Relaxed point defects in HfWN2 (P63/mmc)

Each is one defect in a periodic cell, named by the atoms that it adds and removes. Nearby atoms may have rearranged, and its site needn't be the most stable one. Unless it was free, the lattice is the bulk crystal's, which may come from another functional.

O in place of one N atom (Hf24N47OW24), relaxed in r2SCAN:
96
Lattice="-8.7322 -5.0415 0 8.7322 -5.0415 0 0 0 11.8112" pbc="T T T"
Hf 0 -5.064 0.004
Hf -5.841 -5.03 0.004
Hf 5.841 -5.03 0.004
N -2.879 -8.408 1.673
O 0 -8.403 1.671
N 2.879 -8.408 1.673
N -7.288 -5.851 1.673
N -4.355 -5.888 1.662
N -1.434 -5.907 1.673
N 1.434 -5.907 1.673
N 4.355 -5.888 1.662
N 7.288 -5.851 1.673
N -2.911 -3.361 1.653
N 2.911 -3.361 1.653
N 0 -3.349 1.662
W -4.363 -4.201 2.943
W -1.457 -4.199 2.943
W 1.457 -4.199 2.943
W 4.363 -4.201 2.943
W -2.912 -1.683 2.943
W 2.912 -1.683 2.943
W -2.902 -6.727 2.959
W 0 -6.688 3.006
W 2.902 -6.727 2.959
W -7.247 -4.218 3.006
W 7.247 -4.218 3.006
W 0 -1.671 2.959
N 0 -8.403 4.242
N -4.369 -5.88 4.236
N 4.369 -5.88 4.236
N -2.911 -3.361 4.232
N 0 -3.365 4.236
N 2.911 -3.361 4.232
N -1.463 -5.867 4.257
N 1.463 -5.867 4.257
N -5.804 -3.362 4.257
N 5.804 -3.362 4.257
N -1.464 -0.855 4.257
N 1.464 -0.855 4.257
Hf 0 -10.08 5.905
Hf -1.453 -7.564 5.905
Hf 1.453 -7.564 5.905
Hf -5.817 -5.044 5.909
Hf -2.912 -5.035 5.905
Hf 0 -5.036 5.909
Hf 2.912 -5.035 5.905
Hf 5.817 -5.044 5.909
Hf -4.36 -2.523 5.905
Hf -1.46 -2.525 5.905
Hf 1.46 -2.525 5.905
Hf 4.36 -2.523 5.905
N -1.452 -9.241 7.565
N 1.452 -9.241 7.565
N -2.909 -6.723 7.562
N 0 -6.725 7.565
N 2.909 -6.723 7.562
N -4.366 -4.202 7.567
N -1.455 -4.201 7.567
N 1.455 -4.201 7.567
N 4.366 -4.202 7.567
N -2.911 -1.68 7.567
N 0 -1.679 7.562
N 2.911 -1.68 7.567
W 0 -8.403 8.861
W -4.365 -5.882 8.856
W -1.455 -5.88 8.853
W 1.455 -5.88 8.853
W 4.365 -5.882 8.856
W -5.82 -3.362 8.853
W -2.911 -3.361 8.857
W 0 -3.36 8.856
W 2.911 -3.361 8.857
W 5.82 -3.362 8.853
W -1.457 -0.841 8.853
W 1.457 -0.841 8.853
N -2.908 -6.724 10.141
N 0 -6.716 10.141
N 2.908 -6.724 10.141
N -7.272 -4.204 10.141
N -4.364 -4.203 10.148
N -1.455 -4.198 10.148
N 1.455 -4.198 10.148
N 4.364 -4.203 10.148
N 7.272 -4.204 10.141
N -2.914 -1.681 10.148
N 0 -1.677 10.141
N 2.914 -1.681 10.148
Hf -4.368 -7.556 11.808
Hf 4.368 -7.556 11.808
Hf -1.48 -7.548 11.783
Hf 1.48 -7.548 11.783
Hf -2.917 -5.043 11.808
Hf 2.917 -5.043 11.808
Hf -1.451 -2.526 11.808
Hf 1.451 -2.526 11.808
Hf 0 -0.029 11.783
